Relaxed structures: P63/mmc Tc(10-10) on Im-3m W(110)

4 cells of Tc(10-10) on 7 of W(110), with [1-21-3] along [1-13]; the film is strained by +3.3% and −0.1% in the plane and −1.4% along its normal. The learned potential PET-MAD placed the film on the substrate, for up to three pairs of terminations. DFT then relaxed up to 6 Å on each side of the interface, with the rest of the substrate held and the rest of the film rigid, and the same atoms of each slab alone.

The interface (Tc40W42), relaxed in r2SCAN+rVV10:
82
Lattice="0.9119 5.1584 0 -9.1188 2.5792 0 0 0 36" pbc="T T F"
W -4.559 1.292 6.506
W -1.823 1.292 6.506
W -8.206 3.872 6.506
W -5.47 3.872 6.506
W -2.735 3.872 6.506
W 0.001 3.872 6.506
W -6.382 6.451 6.506
W -9.118 2.58 8.657
W -6.382 2.58 8.657
W -3.646 2.58 8.657
W -0.911 2.58 8.657
W -7.294 5.16 8.657
W -4.558 5.16 8.657
W -1.822 5.16 8.657
W -4.559 1.29 10.885
W -1.824 1.29 10.885
W -8.207 3.869 10.885
W -5.471 3.869 10.885
W -2.736 3.869 10.885
W 0 3.869 10.885
W -6.383 6.448 10.885
W 0 0 13.119
W -6.385 2.577 13.116
W -3.642 2.58 13.114
W -0.909 2.584 13.117
W -7.298 5.153 13.117
W -4.566 5.157 13.114
W -1.823 5.16 13.116
W -1.809 1.31 15.342
W -5.461 3.854 15.342
W -2.748 3.882 15.342
W -6.399 6.426 15.343
W -3.649 6.447 15.335
W -8.214 3.85 15.361
W 0.006 3.886 15.36
W -6.39 2.45 17.491
W -0.931 2.62 17.544
W -7.279 5.114 17.544
W -1.819 5.287 17.488
W -3.623 2.64 17.646
W -4.586 5.095 17.645
W 0.911 5.157 17.838
Tc 0.449 2.578 19.7
Tc -6.589 3.408 19.714
Tc -1.634 4.327 19.711
Tc -3.653 6.447 19.652
Tc -2.049 1.77 20.137
Tc -6.171 5.966 20.129
Tc -4.109 3.866 20.294
Tc 0.905 5.157 20.481
Tc -5.607 2.214 21.937
Tc -2.62 5.516 21.937
Tc -0.607 3.504 21.981
Tc -7.621 4.227 21.983
Tc -1.067 0.976 22.643
Tc -3.092 2.902 22.567
Tc -5.133 4.828 22.566
Tc -7.158 6.754 22.643
Tc 0.447 2.577 24.245
Tc -6.601 3.235 24.248
Tc -1.622 4.498 24.248
Tc -3.657 6.445 24.238
Tc -2.06 1.93 24.951
Tc -4.112 3.865 24.951
Tc 0.903 5.154 24.951
Tc -6.164 5.799 24.951
Tc -5.595 2.256 26.58
Tc -0.58 3.546 26.58
Tc -7.647 4.19 26.58
Tc -2.632 5.48 26.58
Tc -1.036 0.968 27.324
Tc -3.088 2.903 27.324
Tc -5.14 4.837 27.324
Tc -7.192 6.772 27.324
Tc 0.45 2.579 28.898
Tc -6.617 3.224 28.898
Tc -1.601 4.513 28.898
Tc -3.653 6.448 28.898
Tc -0.006 0.007 29.497
Tc -2.057 1.941 29.497
Tc -4.109 3.876 29.497
Tc -6.161 5.81 29.497

The strained slab of P63/mmc Tc(10-10) alone (Tc40), relaxed in r2SCAN+rVV10:
40
Lattice="0.9119 5.1584 0 -9.1188 2.5792 0 0 0 23.04" pbc="T T F"
Tc 0.442 2.566 6.582
Tc -6.625 3.211 6.582
Tc -1.61 4.501 6.582
Tc -3.662 6.435 6.582
Tc -2.064 1.921 7.266
Tc -4.116 3.856 7.266
Tc 0.899 5.145 7.266
Tc -6.168 5.79 7.266
Tc -5.6 2.244 8.794
Tc -0.585 3.534 8.794
Tc -7.652 4.179 8.794
Tc -2.636 5.468 8.794
Tc -1.039 0.955 9.536
Tc -3.091 2.889 9.536
Tc -5.143 4.824 9.536
Tc -7.194 6.758 9.536
Tc 0.44 2.566 11.161
Tc -6.627 3.211 11.161
Tc -1.611 4.5 11.161
Tc -3.663 6.435 11.161
Tc -2.066 1.921 11.876
Tc -4.117 3.855 11.876
Tc 0.898 5.145 11.876
Tc -6.169 5.789 11.876
Tc -5.601 2.246 13.504
Tc -0.586 3.536 13.504
Tc -7.653 4.181 13.504
Tc -2.637 5.47 13.504
Tc -1.042 0.959 14.249
Tc -3.094 2.893 14.249
Tc -5.146 4.828 14.249
Tc -7.197 6.762 14.249
Tc 0.445 2.569 15.823
Tc -6.622 3.214 15.823
Tc -1.607 4.504 15.823
Tc -3.658 6.438 15.823
Tc -2.063 1.932 16.421
Tc -4.115 3.866 16.421
Tc 0.901 5.156 16.421
Tc -6.166 5.801 16.421
